Relaxed structures from a DFT study of Co substituting for Si at the coincidence interface of B20 CoSi(001) with Ta-terminated WC-type TaN(0001)

They can include metastable forms and reference structures, such as a clean host or a free molecule. Learned potentials proposed many of the starting structures, and made any amorphous part.

A slab (Co81N63Si79Ta84, net moment 4.5 μB), relaxed in r2SCAN with the first 74 atoms held:
307
Lattice="8.7644 0 0 -4.3822 17.5288 0 0 0 33.45" pbc="T T F"
N 7.292 2.448 13.733
N 1.429 2.474 13.706
N 4.379 2.505 13.719
N -0.018 4.941 13.67
N 2.913 4.954 13.697
N 5.825 4.983 13.695
N -1.473 7.415 13.727
N 1.437 7.44 13.696
N 0.001 9.927 13.716
N 5.828 0.007 13.765
N 4.38 7.473 13.751
N 2.921 9.933 13.775
N 5.842 9.959 13.778
N -1.463 12.439 13.833
N 1.44 12.474 13.785
N 0.008 15.025 13.794
N -1.473 17.503 13.765
N 4.363 17.49 13.776
N 4.381 12.469 13.867
N -2.93 14.991 13.857
N 2.909 14.967 13.851
Ta 2.89 1.722 15.095
Ta 7.297 4.138 15.067
Ta 2.886 6.648 15.109
Ta -1.422 9.074 15.103
Ta 0.023 1.628 15.238
Ta 1.437 4.118 15.25
Ta 4.364 4.226 15.189
Ta 0.008 6.552 15.202
Ta 2.894 11.606 15.223
Ta -1.439 14.159 15.224
Ta -0.01 16.723 15.237
Ta 2.881 16.682 15.194
Ta 5.803 1.726 15.277
Ta 5.821 6.644 15.283
Ta 1.441 9.048 15.258
Ta 4.381 9.159 15.267
Ta 0.008 11.543 15.253
Ta 1.414 14.095 15.29
Ta 5.857 11.592 15.386
Ta 4.412 14.145 15.418
Ta -2.922 16.674 15.365
Co 3.571 2.941 17.19
Co 7.95 3.071 17.195
Co 3.635 7.631 17.232
Co -0.873 7.708 17.216
Si 7.155 0.812 17.318
Si 2.756 5.24 17.264
Si 7.116 5.425 17.272
Si 2.671 0.666 17.35
Si 2.774 9.882 17.358
Si -1.777 9.964 17.398
Co 3.743 12.031 17.443
Co -0.918 12.128 17.419
Co -0.904 16.055 17.429
Co 3.705 16.214 17.409
Si 2.769 14.113 17.507
Si 1.381 12.011 17.594
Si -1.949 14.087 17.613
Si 1.373 16.198 17.593
Si 1.377 7.549 17.685
Si 1.378 2.992 17.815
Si 5.741 3.105 17.772
Co 0.522 5.383 17.993
Co 4.878 5.384 18.036
Si 5.742 7.591 17.963
Co 0.504 9.844 18.002
Co 4.888 0.867 18.053
Co 0.491 0.895 18.177
Co 0.541 14.1 18.211
Si -3.023 16.18 18.212
Co 4.858 9.792 18.264
Si 5.747 11.91 18.281
Co 4.791 14.097 18.467
Ta -0.011 1.605 6.521
Ta 2.911 1.606 6.519
Ta 5.832 1.606 6.52
Ta 1.45 4.12 6.5
Ta 4.372 4.12 6.501
Ta 7.293 4.12 6.5
Ta -0.01 6.638 6.503
Ta 2.912 6.638 6.505
Ta 5.832 6.639 6.506
Ta -1.471 9.15 6.527
Ta 1.452 9.15 6.526
Ta 4.373 9.15 6.531
Ta -0.01 16.633 6.549
Ta 5.833 11.65 6.559
Ta -0.009 11.65 6.553
Ta 2.914 11.65 6.557
Ta -1.471 14.141 6.567
Ta 1.452 14.141 6.565
Ta 4.373 14.141 6.571
Ta -2.932 16.632 6.553
Ta 2.912 16.632 6.551
N 1.449 2.449 7.983
N 4.372 2.449 7.983
N 7.293 2.448 7.983
N -0.011 4.961 7.968
N 2.911 4.962 7.969
N 5.832 4.962 7.97
N -1.471 7.473 7.981
N 1.451 7.473 7.98
N 4.373 7.474 7.984
N -0.009 9.979 8.008
N 2.914 9.98 8.012
N 5.833 9.98 8.014
N -1.471 12.477 8.037
N 1.453 12.477 8.035
N 4.374 12.478 8.041
N -2.932 14.971 8.042
N -0.01 14.971 8.037
N 2.914 14.971 8.04
N -1.472 17.47 8.013
N 1.451 17.47 8.013
N 4.372 17.469 8.015
Ta -0.011 1.618 9.41
Ta 2.91 1.619 9.406
Ta 5.832 1.619 9.409
Ta 1.45 4.126 9.386
Ta 4.371 4.127 9.386
Ta 7.293 4.126 9.384
Ta -0.01 6.635 9.389
Ta 2.912 6.636 9.391
Ta 5.832 6.636 9.394
Ta -1.47 9.142 9.415
Ta 1.452 9.142 9.415
Ta 4.373 9.143 9.423
Ta -0.009 11.644 9.446
Ta -2.932 16.642 9.449
Ta -0.01 16.644 9.441
Ta 2.912 16.643 9.445
Ta 2.914 11.645 9.453
Ta 5.834 11.645 9.458
Ta -1.471 14.144 9.464
Ta 1.452 14.144 9.46
Ta 4.374 14.143 9.473
N 7.291 2.449 10.849
N 1.445 2.458 10.848
N 4.374 2.459 10.848
N -0.008 4.959 10.83
N 2.909 4.96 10.833
N 5.829 4.967 10.833
N -1.473 7.462 10.847
N 1.449 7.468 10.844
N 4.375 7.471 10.854
N -0.005 9.97 10.873
N 2.915 9.971 10.885
N 5.831 9.977 10.888
N -1.473 12.474 10.918
N 1.454 12.477 10.909
N 4.378 12.478 10.93
N -2.933 14.976 10.931
N -0.009 14.978 10.913
N 2.916 14.972 10.923
N -1.475 17.475 10.885
N 1.45 17.483 10.885
N 4.374 17.475 10.892
Ta -0.015 1.62 12.309
Ta 2.909 1.627 12.287
Ta 5.83 1.63 12.315
Ta 1.448 4.129 12.283
Ta 4.371 4.137 12.278
Ta 7.288 4.126 12.259
Ta -0.012 6.624 12.279
Ta 2.912 6.63 12.274
Ta 5.829 6.634 12.3
Ta -1.472 9.127 12.297
Ta 1.456 9.131 12.315
Ta 4.377 9.137 12.333
Ta -0.007 11.636 12.345
Ta 2.91 16.648 12.345
Ta -0.01 16.66 12.341
Ta 2.917 11.637 12.357
Ta 5.835 11.64 12.387
Ta -1.467 14.144 12.375
Ta 1.453 14.145 12.37
Ta 4.375 14.142 12.411
Ta -2.934 16.648 12.371
Co 2.652 4.356 19.346
Co 7.026 4.378 19.319
Si 3.549 2.196 19.436
Si 7.908 2.226 19.432
Si 3.535 6.642 19.414
Si -0.825 6.656 19.396
Co -1.702 8.827 19.429
Co 2.612 8.782 19.388
Co 2.617 17.491 19.427
Si -0.785 11.049 19.543
Co -1.69 17.501 19.518
Si 3.503 11.03 19.576
Co 2.604 13.121 19.555
Si -0.812 15.349 19.627
Si 3.482 15.405 19.641
Co -1.701 13.155 19.67
Si 0.513 4.417 20.171
Si 4.899 4.426 20.189
Si 0.516 8.828 20.223
Si 0.506 0.047 20.337
Si 4.904 0.025 20.292
Co 1.407 2.175 20.322
Co 5.779 2.166 20.294
Co 1.398 6.554 20.29
Co 5.795 6.564 20.28
Si 4.915 8.807 20.306
Si 0.53 13.182 20.394
Co 1.397 10.916 20.462
Co 5.806 10.954 20.458
Si 4.901 13.195 20.495
Co -2.974 15.336 20.513
Co 1.388 15.316 20.477
Co 3.6 3.116 21.575
Co 7.959 3.119 21.559
Si 2.712 5.241 21.615
Si 7.093 5.245 21.608
Co -0.769 7.479 21.573
Co 3.59 7.478 21.581
Si 2.706 0.882 21.705
Si 7.073 0.884 21.689
Si -1.635 9.617 21.704
Co -0.76 11.859 21.74
Co 3.579 11.875 21.694
Co -0.788 16.271 21.729
Co 3.564 16.29 21.716
Si 2.736 9.637 21.776
Si -1.668 14.014 21.833
Si 2.693 14.018 21.798
Si 1.331 3.066 22.446
Si 5.722 3.067 22.45
Co 0.463 5.298 22.486
Co 4.85 5.294 22.493
Si 1.348 7.421 22.451
Si 5.742 7.412 22.458
Co 4.911 9.616 22.542
Co 0.454 0.93 22.566
Co 4.848 0.933 22.563
Co 0.466 9.67 22.593
Si 1.391 11.785 22.628
Si 5.687 11.789 22.634
Si -3.064 16.223 22.586
Si 1.328 16.224 22.576
Co 0.474 14.07 22.678
Co 4.819 14.063 22.677
Co 2.647 4.369 23.772
Co 7.032 4.377 23.777
Co -1.727 8.721 23.826
Co 2.621 8.665 23.833
Co 2.64 0.012 23.866
Co 7.021 0.015 23.871
Si 3.536 2.251 23.881
Si 7.914 2.253 23.88
Si -0.833 6.597 23.875
Si 3.55 6.588 23.872
Co -1.748 13.13 23.937
Si -0.824 10.988 23.976
Co 3.582 10.955 23.973
Co 2.618 13.183 23.951
Si -0.864 15.389 23.981
Si 3.527 15.405 23.989
Si 0.508 0.077 24.748
Si 4.89 0.086 24.747
Co 1.4 2.222 24.706
Co 5.784 2.224 24.71
Si 0.522 4.434 24.674
Si 4.911 4.439 24.677
Co 1.407 6.559 24.701
Co 5.791 6.581 24.7
Si 0.532 8.8 24.733
Si 4.89 8.839 24.714
Co 5.865 10.944 24.819
Co 1.353 11.006 24.833
Si 4.867 13.144 24.8
Si 0.493 13.217 24.824
Co -2.998 15.36 24.796
Co 1.394 15.368 24.803
Co 3.543 3.158 25.975
Co 7.923 3.156 25.977
Co -0.826 7.5 25.989
Co 3.556 7.493 25.984
Si 2.721 9.655 26.149
Co -0.854 11.9 26.105
Co -0.849 16.324 26.052
Co 3.527 16.327 26.067
Co 3.5 11.914 26.161
Si 2.662 0.943 26.283
Si 7.042 0.944 26.29
Si 2.667 5.28 26.26
Si 7.05 5.285 26.25
Si -1.685 9.626 26.31
Si -1.725 14.07 26.331
Si 2.646 14.091 26.381
Co 0.479 5.336 26.816
Co 4.865 5.34 26.817
Co 0.476 0.998 26.859
Co 4.855 1.004 26.861
Si 1.302 3.154 26.868
Si 5.686 3.157 26.871
Si 1.326 7.485 26.875
Si 5.696 7.496 26.875
Co 0.516 9.698 26.879
Co 4.88 9.702 26.892
Co 4.85 14.133 26.912
Co 0.451 14.15 26.934
Si -3.086 16.318 26.93
Si 1.287 16.328 26.95
Si 1.271 11.944 26.987
Si 5.668 11.908 26.983

A slab (Co81N63Si79Ta84, net moment 4.7 μB), relaxed in r2SCAN with the first 74 atoms held:
307
Lattice="8.7644 0 0 -4.3822 17.5288 0 0 0 33.45" pbc="T T F"
N 7.292 2.448 13.733
N 1.429 2.474 13.706
N 4.379 2.505 13.719
N -0.018 4.941 13.67
N 2.913 4.954 13.697
N 5.825 4.983 13.695
N -1.473 7.415 13.727
N 1.437 7.44 13.696
N 0.001 9.927 13.716
N 5.828 0.007 13.765
N 4.38 7.473 13.751
N 2.921 9.933 13.775
N 5.842 9.959 13.778
N -1.463 12.439 13.833
N 1.44 12.474 13.785
N 0.008 15.025 13.794
N -1.473 17.503 13.765
N 4.363 17.49 13.776
N 4.381 12.469 13.867
N -2.93 14.991 13.857
N 2.909 14.967 13.851
Ta 2.89 1.722 15.095
Ta 7.297 4.138 15.067
Ta 2.886 6.648 15.109
Ta -1.422 9.074 15.103
Ta 0.023 1.628 15.238
Ta 1.437 4.118 15.25
Ta 4.364 4.226 15.189
Ta 0.008 6.552 15.202
Ta 2.894 11.606 15.223
Ta -1.439 14.159 15.224
Ta -0.01 16.723 15.237
Ta 2.881 16.682 15.194
Ta 5.803 1.726 15.277
Ta 5.821 6.644 15.283
Ta 1.441 9.048 15.258
Ta 4.381 9.159 15.267
Ta 0.008 11.543 15.253
Ta 1.414 14.095 15.29
Ta 5.857 11.592 15.386
Ta 4.412 14.145 15.418
Ta -2.922 16.674 15.365
Co 3.571 2.941 17.19
Co 7.95 3.071 17.195
Co 3.635 7.631 17.232
Co -0.873 7.708 17.216
Si 7.155 0.812 17.318
Si 2.756 5.24 17.264
Si 7.116 5.425 17.272
Si 2.671 0.666 17.35
Si 2.774 9.882 17.358
Si -1.777 9.964 17.398
Co 3.743 12.031 17.443
Co -0.918 12.128 17.419
Co -0.904 16.055 17.429
Co 3.705 16.214 17.409
Si 2.769 14.113 17.507
Si 1.381 12.011 17.594
Si -1.949 14.087 17.613
Si 1.373 16.198 17.593
Si 1.377 7.549 17.685
Si 1.378 2.992 17.815
Si 5.741 3.105 17.772
Co 0.522 5.383 17.993
Co 4.878 5.384 18.036
Si 5.742 7.591 17.963
Co 0.504 9.844 18.002
Co 4.888 0.867 18.053
Co 0.491 0.895 18.177
Co 0.541 14.1 18.211
Si -3.023 16.18 18.212
Co 4.858 9.792 18.264
Si 5.747 11.91 18.281
Co 4.791 14.097 18.467
Ta -0.011 1.605 6.521
Ta 2.911 1.606 6.519
Ta 5.832 1.606 6.52
Ta 1.45 4.12 6.5
Ta 4.372 4.12 6.501
Ta 7.293 4.12 6.5
Ta -0.01 6.638 6.503
Ta 2.912 6.638 6.505
Ta 5.832 6.639 6.506
Ta 1.452 9.15 6.526
Ta -1.471 9.15 6.527
Ta 4.373 9.15 6.531
Ta -0.01 16.633 6.549
Ta 5.833 11.65 6.559
Ta -0.009 11.65 6.553
Ta 2.914 11.65 6.557
Ta -1.471 14.141 6.567
Ta 1.452 14.141 6.565
Ta 4.373 14.141 6.571
Ta -2.932 16.632 6.553
Ta 2.912 16.632 6.551
N 1.449 2.449 7.983
N 4.372 2.449 7.983
N 7.293 2.448 7.983
N -0.011 4.961 7.968
N 2.911 4.962 7.969
N 5.832 4.962 7.97
N -1.471 7.473 7.981
N 1.451 7.473 7.98
N 4.373 7.474 7.984
N -0.009 9.979 8.008
N 2.914 9.98 8.012
N 5.833 9.98 8.014
N -1.471 12.477 8.037
N 1.453 12.477 8.035
N 4.374 12.478 8.041
N -2.932 14.971 8.042
N -0.01 14.971 8.037
N 2.914 14.971 8.04
N -1.472 17.47 8.013
N 1.451 17.47 8.013
N 4.372 17.469 8.015
Ta -0.011 1.618 9.41
Ta 2.91 1.619 9.406
Ta 5.832 1.619 9.409
Ta 1.45 4.126 9.386
Ta 4.371 4.127 9.386
Ta 7.293 4.126 9.384
Ta -0.01 6.635 9.389
Ta 2.912 6.636 9.391
Ta 5.832 6.636 9.394
Ta -1.47 9.142 9.415
Ta 1.452 9.142 9.416
Ta 4.373 9.143 9.423
Ta -0.009 11.644 9.446
Ta -2.932 16.642 9.449
Ta -0.01 16.644 9.441
Ta 2.912 16.643 9.445
Ta 2.914 11.645 9.453
Ta 5.834 11.645 9.458
Ta -1.471 14.144 9.464
Ta 1.452 14.144 9.46
Ta 4.374 14.143 9.473
N 7.291 2.449 10.849
N 1.445 2.458 10.848
N 4.374 2.459 10.848
N -0.008 4.959 10.83
N 2.909 4.96 10.833
N 5.829 4.967 10.833
N -1.474 7.462 10.847
N 1.449 7.468 10.844
N 4.375 7.471 10.854
N -0.005 9.97 10.873
N 2.915 9.971 10.885
N 5.831 9.977 10.888
N -1.473 12.474 10.918
N 1.453 12.477 10.909
N 4.378 12.478 10.93
N -2.933 14.976 10.931
N -0.009 14.978 10.913
N 2.916 14.972 10.923
N -1.475 17.475 10.885
N 1.45 17.483 10.885
N 4.374 17.475 10.892
Ta -0.015 1.62 12.309
Ta 2.909 1.627 12.287
Ta 5.83 1.63 12.315
Ta 1.448 4.129 12.283
Ta 4.371 4.137 12.278
Ta 7.288 4.126 12.259
Ta -0.012 6.624 12.279
Ta 2.912 6.63 12.274
Ta 5.829 6.634 12.3
Ta -1.472 9.127 12.297
Ta 1.456 9.131 12.315
Ta 4.377 9.137 12.333
Ta -0.007 11.636 12.345
Ta 2.91 16.648 12.345
Ta -0.01 16.66 12.341
Ta 2.917 11.637 12.357
Ta 5.835 11.64 12.387
Ta -1.467 14.144 12.375
Ta 1.453 14.145 12.37
Ta 4.375 14.142 12.411
Ta -2.934 16.648 12.371
Co 2.651 4.358 19.348
Co 7.025 4.381 19.32
Si 3.55 2.197 19.439
Si 7.909 2.228 19.432
Si 3.533 6.638 19.415
Si -0.83 6.655 19.398
Co -1.705 8.824 19.431
Co 2.611 8.777 19.383
Co 2.61 17.489 19.427
Si -0.797 11.05 19.533
Co -1.681 17.491 19.521
Si 3.515 11.03 19.58
Co 2.609 13.122 19.568
Si -0.8 15.352 19.632
Si 3.479 15.403 19.636
Co -1.7 13.167 19.658
Si 0.511 4.418 20.172
Si 4.898 4.429 20.192
Si 0.51 8.823 20.215
Si 4.91 0.027 20.303
Si 0.52 0.058 20.334
Co 1.411 2.177 20.327
Co 5.777 2.171 20.291
Co 1.393 6.553 20.294
Co 5.791 6.571 20.284
Si 4.906 8.808 20.308
Co 1.401 10.924 20.43
Co 5.797 10.941 20.445
Si 0.527 13.181 20.387
Si 4.904 13.169 20.484
Co -2.969 15.339 20.53
Co 1.395 15.301 20.505
Co 3.599 3.118 21.578
Co 7.956 3.125 21.561
Si 2.709 5.241 21.617
Si 7.087 5.248 21.611
Co -0.776 7.482 21.579
Co 3.582 7.477 21.586
Si 2.703 0.874 21.709
Si 7.066 0.898 21.69
Si -1.648 9.618 21.7
Si 2.71 9.598 21.712
Co -0.77 11.849 21.726
Co 3.563 11.85 21.728
Co -0.756 16.277 21.747
Co 3.584 16.318 21.682
Si -1.636 14.016 21.82
Si 2.725 14.037 21.856
Si 1.327 3.063 22.449
Si 5.718 3.067 22.453
Co 0.461 5.301 22.489
Co 4.843 5.296 22.501
Si 1.349 7.428 22.463
Si 5.725 7.419 22.462
Co 0.441 0.926 22.578
Co 4.845 0.932 22.578
Co 0.466 9.656 22.575
Co 4.854 9.657 22.585
Si 1.336 11.792 22.578
Si 5.738 11.792 22.586
Co 4.907 14.021 22.618
Si -3.098 16.203 22.636
Si 1.375 16.198 22.622
Co 0.476 14.053 22.681
Co 2.64 4.37 23.775
Co 7.027 4.379 23.779
Co -1.733 8.721 23.814
Co 2.648 8.728 23.844
Co 2.645 0.006 23.864
Co 7.019 0.056 23.888
Si 3.528 2.253 23.882
Si 7.914 2.261 23.89
Si -0.837 6.597 23.874
Si 3.541 6.601 23.874
Co -1.736 13.112 23.932
Co 2.623 13.064 23.919
Si 3.543 10.949 23.972
Si -0.836 10.967 23.962
Co 3.543 15.343 23.968
Si -0.836 15.392 23.987
Si 0.481 0.002 24.741
Co 1.394 2.206 24.7
Co 5.777 2.226 24.716
Si 0.52 4.434 24.676
Si 4.902 4.439 24.679
Co 1.405 6.571 24.697
Co 5.788 6.576 24.701
Si 0.53 8.79 24.725
Si 4.914 8.792 24.731
Si 4.884 0.086 24.763
Co 1.397 10.937 24.795
Co 5.798 10.933 24.777
Si 0.518 13.184 24.811
Si 4.866 13.259 24.787
Co -2.901 15.357 24.841
Co 1.345 15.385 24.837
Co 3.532 3.16 25.974
Co 7.915 3.166 25.982
Co -0.836 7.502 25.987
Co 3.549 7.497 25.992
Co -0.834 11.869 26.069
Co 3.558 11.877 26.055
Co -0.847 16.324 26.085
Co 3.495 16.319 26.135
Si 2.708 14.061 26.231
Si 2.647 0.939 26.287
Si 7.028 0.959 26.317
Si 2.663 5.285 26.254
Si 7.044 5.288 26.258
Si -1.706 9.63 26.311
Si 2.68 9.631 26.299
Si -1.685 14.036 26.329
Co 0.462 0.995 26.842
Co 0.477 5.338 26.817
Co 4.857 5.341 26.822
Co 4.837 1.007 26.875
Si 1.296 3.149 26.86
Si 5.673 3.158 26.878
Si 1.31 7.485 26.882
Si 5.689 7.489 26.89
Co 0.488 9.689 26.873
Co 4.873 9.694 26.878
Si 1.329 11.886 26.942
Si 5.685 11.886 26.932
Co 0.504 14.101 26.924
Co 4.882 14.124 26.929
Si -3.087 16.335 26.959
Si 1.266 16.326 26.981

A slab (Co81N63Si79Ta84, net moment 9.2 μB), relaxed in r2SCAN with the first 74 atoms held:
307
Lattice="8.7644 0 0 -4.3822 17.5288 0 0 0 33.45" pbc="T T F"
N 7.292 2.448 13.733
N 1.429 2.474 13.706
N 4.379 2.505 13.719
N -0.018 4.941 13.67
N 2.913 4.954 13.697
N 5.825 4.983 13.695
N -1.473 7.415 13.727
N 1.437 7.44 13.696
N 0.001 9.927 13.716
N 5.828 0.007 13.765
N 4.38 7.473 13.751
N 2.921 9.933 13.775
N 5.842 9.959 13.778
N -1.463 12.439 13.833
N 1.44 12.474 13.785
N 0.008 15.025 13.794
N -1.473 17.503 13.765
N 4.363 17.49 13.776
N 4.381 12.469 13.867
N -2.93 14.991 13.857
N 2.909 14.967 13.851
Ta 2.89 1.722 15.095
Ta 7.297 4.138 15.067
Ta 2.886 6.648 15.109
Ta -1.422 9.074 15.103
Ta 0.023 1.628 15.238
Ta 1.437 4.118 15.25
Ta 4.364 4.226 15.189
Ta 0.008 6.552 15.202
Ta 2.894 11.606 15.223
Ta -1.439 14.159 15.224
Ta -0.01 16.723 15.237
Ta 2.881 16.682 15.194
Ta 5.803 1.726 15.277
Ta 5.821 6.644 15.283
Ta 1.441 9.048 15.258
Ta 4.381 9.159 15.267
Ta 0.008 11.543 15.253
Ta 1.414 14.095 15.29
Ta 5.857 11.592 15.386
Ta 4.412 14.145 15.418
Ta -2.922 16.674 15.365
Co 3.571 2.941 17.19
Co 7.95 3.071 17.195
Co 3.635 7.631 17.232
Co -0.873 7.708 17.216
Si 7.155 0.812 17.318
Si 2.756 5.24 17.264
Si 7.116 5.425 17.272
Si 2.671 0.666 17.35
Si 2.774 9.882 17.358
Si -1.777 9.964 17.398
Co 3.743 12.031 17.443
Co -0.918 12.128 17.419
Co -0.904 16.055 17.429
Co 3.705 16.214 17.409
Si 2.769 14.113 17.507
Si 1.381 12.011 17.594
Si -1.949 14.087 17.613
Si 1.373 16.198 17.593
Si 1.377 7.549 17.685
Si 1.378 2.992 17.815
Si 5.741 3.105 17.772
Co 0.522 5.383 17.993
Co 4.878 5.384 18.036
Si 5.742 7.591 17.963
Co 0.504 9.844 18.002
Co 4.888 0.867 18.053
Co 0.491 0.895 18.177
Co 0.541 14.1 18.211
Si -3.023 16.18 18.212
Co 4.858 9.792 18.264
Si 5.747 11.91 18.281
Co 4.791 14.097 18.467
Ta -0.011 1.605 6.521
Ta 2.911 1.606 6.519
Ta 5.832 1.606 6.52
Ta 1.45 4.12 6.5
Ta 4.372 4.12 6.501
Ta 7.293 4.12 6.5
Ta -0.01 6.638 6.503
Ta 2.912 6.638 6.505
Ta 5.832 6.639 6.506
Ta -1.471 9.15 6.527
Ta 1.452 9.15 6.526
Ta 4.373 9.15 6.531
Ta -0.01 16.633 6.549
Ta -0.009 11.65 6.553
Ta 2.914 11.65 6.557
Ta 5.833 11.65 6.559
Ta -1.471 14.141 6.567
Ta 1.452 14.141 6.565
Ta 4.373 14.141 6.571
Ta -2.932 16.632 6.553
Ta 2.912 16.632 6.551
N 1.449 2.449 7.983
N 4.372 2.449 7.983
N 7.293 2.448 7.983
N -0.011 4.961 7.968
N 2.911 4.962 7.969
N 5.832 4.962 7.97
N -1.471 7.473 7.981
N 1.451 7.473 7.981
N 4.373 7.474 7.984
N -0.009 9.979 8.008
N 2.914 9.98 8.012
N 5.833 9.98 8.014
N -1.471 12.477 8.037
N 1.453 12.477 8.035
N 4.374 12.478 8.041
N -2.932 14.971 8.042
N -0.01 14.971 8.037
N 2.914 14.971 8.04
N -1.472 17.47 8.013
N 1.451 17.47 8.013
N 4.372 17.469 8.015
Ta -0.011 1.618 9.41
Ta 2.91 1.619 9.406
Ta 5.832 1.619 9.409
Ta 1.45 4.126 9.386
Ta 4.371 4.127 9.386
Ta 7.293 4.126 9.384
Ta -0.01 6.635 9.389
Ta 2.912 6.636 9.391
Ta 5.832 6.636 9.394
Ta -1.47 9.142 9.415
Ta 1.452 9.142 9.415
Ta 4.373 9.143 9.423
Ta -0.009 11.644 9.446
Ta -2.932 16.642 9.449
Ta -0.01 16.644 9.441
Ta 2.912 16.643 9.445
Ta 2.914 11.645 9.453
Ta 5.834 11.645 9.458
Ta -1.471 14.144 9.464
Ta 1.452 14.144 9.46
Ta 4.374 14.143 9.473
N 7.291 2.449 10.849
N 1.445 2.458 10.848
N 4.374 2.459 10.848
N -0.008 4.959 10.83
N 2.909 4.96 10.833
N 5.829 4.967 10.833
N -1.474 7.462 10.847
N 1.449 7.468 10.844
N 4.375 7.471 10.854
N -0.005 9.97 10.873
N 2.915 9.971 10.885
N 5.831 9.977 10.888
N -1.473 12.474 10.918
N 1.453 12.477 10.909
N 4.378 12.478 10.93
N -2.933 14.976 10.931
N -0.009 14.978 10.913
N 2.916 14.972 10.923
N -1.475 17.475 10.885
N 1.45 17.483 10.885
N 4.374 17.475 10.892
Ta -0.015 1.62 12.309
Ta 2.909 1.627 12.287
Ta 5.83 1.63 12.315
Ta 1.448 4.129 12.283
Ta 4.371 4.137 12.278
Ta 7.288 4.126 12.26
Ta -0.012 6.624 12.279
Ta 2.912 6.63 12.274
Ta 5.829 6.634 12.3
Ta -1.472 9.127 12.297
Ta 1.456 9.131 12.315
Ta 4.377 9.137 12.333
Ta -0.007 11.636 12.345
Ta 2.91 16.648 12.345
Ta -0.01 16.66 12.341
Ta 2.917 11.637 12.357
Ta 5.835 11.64 12.387
Ta -1.467 14.144 12.375
Ta 1.453 14.145 12.37
Ta 4.375 14.142 12.411
Ta -2.934 16.648 12.371
Co 2.661 4.354 19.348
Co 7.027 4.375 19.319
Si 3.552 2.196 19.431
Si 7.911 2.228 19.431
Si 3.536 6.641 19.415
Si -0.823 6.657 19.398
Co -1.705 8.826 19.431
Co 2.616 8.781 19.385
Co 2.622 17.494 19.431
Si -0.798 11.048 19.537
Co -1.69 17.489 19.519
Si 3.511 11.031 19.582
Co 2.611 13.117 19.561
Si -0.811 15.348 19.628
Si 3.478 15.404 19.641
Co -1.712 13.169 19.668
Si 0.518 4.423 20.167
Si 4.905 4.433 20.186
Si 0.512 8.822 20.216
Si 4.909 0.012 20.286
Si 0.512 0.054 20.333
Co 1.413 2.181 20.319
Co 5.774 2.158 20.307
Co 1.4 6.56 20.291
Co 5.798 6.568 20.282
Si 4.909 8.808 20.308
Co 1.396 10.923 20.439
Si 0.524 13.178 20.378
Co 5.795 10.947 20.452
Si 4.891 13.181 20.494
Co 1.392 15.306 20.485
Co -2.984 15.335 20.558
Co 3.626 3.12 21.572
Co 7.975 3.117 21.557
Si 2.719 5.246 21.609
Si 7.098 5.241 21.611
Co -0.776 7.48 21.577
Co 3.59 7.475 21.589
Si 2.717 0.887 21.687
Si 7.09 0.884 21.682
Si -1.646 9.614 21.702
Si 2.714 9.598 21.711
Co -0.768 11.855 21.732
Co 3.572 11.858 21.744
Co -0.787 16.278 21.737
Co 3.6 16.285 21.723
Si -1.652 14.019 21.832
Si 2.698 14.009 21.806
Si 1.341 3.08 22.437
Co 0.478 0.949 22.547
Co 4.852 0.932 22.546
Si 5.744 3.062 22.454
Co 0.469 5.295 22.485
Co 4.853 5.285 22.505
Si 1.352 7.425 22.457
Si 5.735 7.413 22.459
Co 4.855 9.647 22.585
Co 0.473 9.657 22.575
Si 1.346 11.791 22.591
Si 5.729 11.78 22.593
Si 1.33 16.189 22.582
Co 0.484 14.04 22.684
Co 4.824 14.069 22.69
Si -3.077 16.251 22.676
Co 7.056 4.349 23.78
Co 2.667 4.368 23.764
Co -1.727 8.713 23.817
Co 2.652 8.721 23.84
Co 2.61 17.511 23.833
Co 2.696 0.049 23.86
Si 7.956 2.189 23.932
Si 3.563 2.255 23.874
Si -0.827 6.59 23.868
Si 3.553 6.597 23.869
Co -1.741 13.096 23.91
Co 2.656 13.114 23.923
Si 3.547 10.949 23.974
Si -0.832 10.951 23.964
Si -0.837 15.371 23.977
Si 3.586 15.443 24.058
Co 1.435 2.238 24.688
Co 5.801 2.2 24.706
Si 0.53 4.433 24.67
Si 4.927 4.421 24.678
Co 1.417 6.565 24.692
Co 5.802 6.56 24.695
Si 0.535 8.783 24.722
Si 4.922 8.778 24.73
Co 0.487 0.005 24.825
Si 4.908 0.046 24.753
Co 1.41 10.938 24.792
Co 5.798 10.916 24.78
Si 0.527 13.166 24.815
Si 4.908 13.152 24.824
Co -2.929 15.248 24.805
Co 1.42 15.315 24.819
Co 3.551 3.146 25.972
Co 7.935 3.154 25.995
Co -0.829 7.491 25.984
Co 3.559 7.483 25.989
Co -0.838 11.846 26.063
Co 3.544 11.849 26.077
Co -0.844 16.273 26.051
Si 2.649 0.892 26.218
Co 3.45 16.237 26.199
Si 7.069 0.92 26.252
Si 2.678 5.279 26.251
Si 7.06 5.278 26.253
Si -1.705 9.613 26.311
Si 2.68 9.612 26.305
Si -1.71 14.001 26.352
Si 2.661 14.001 26.391
Co 4.855 0.961 26.849
Co 0.49 5.337 26.812
Co 4.873 5.315 26.815
Co 0.477 1.025 26.895
Si 5.693 3.123 26.87
Si 1.331 3.175 26.87
Si 1.319 7.478 26.879
Si 5.699 7.466 26.888
Co 0.489 9.675 26.872
Co 4.874 9.663 26.887
Co 0.459 14.066 26.925
Si -3.099 16.293 26.891
Si 5.683 11.838 26.965
Si 1.309 11.861 26.956
Co 4.871 14.067 26.951
Si 1.242 16.252 26.999
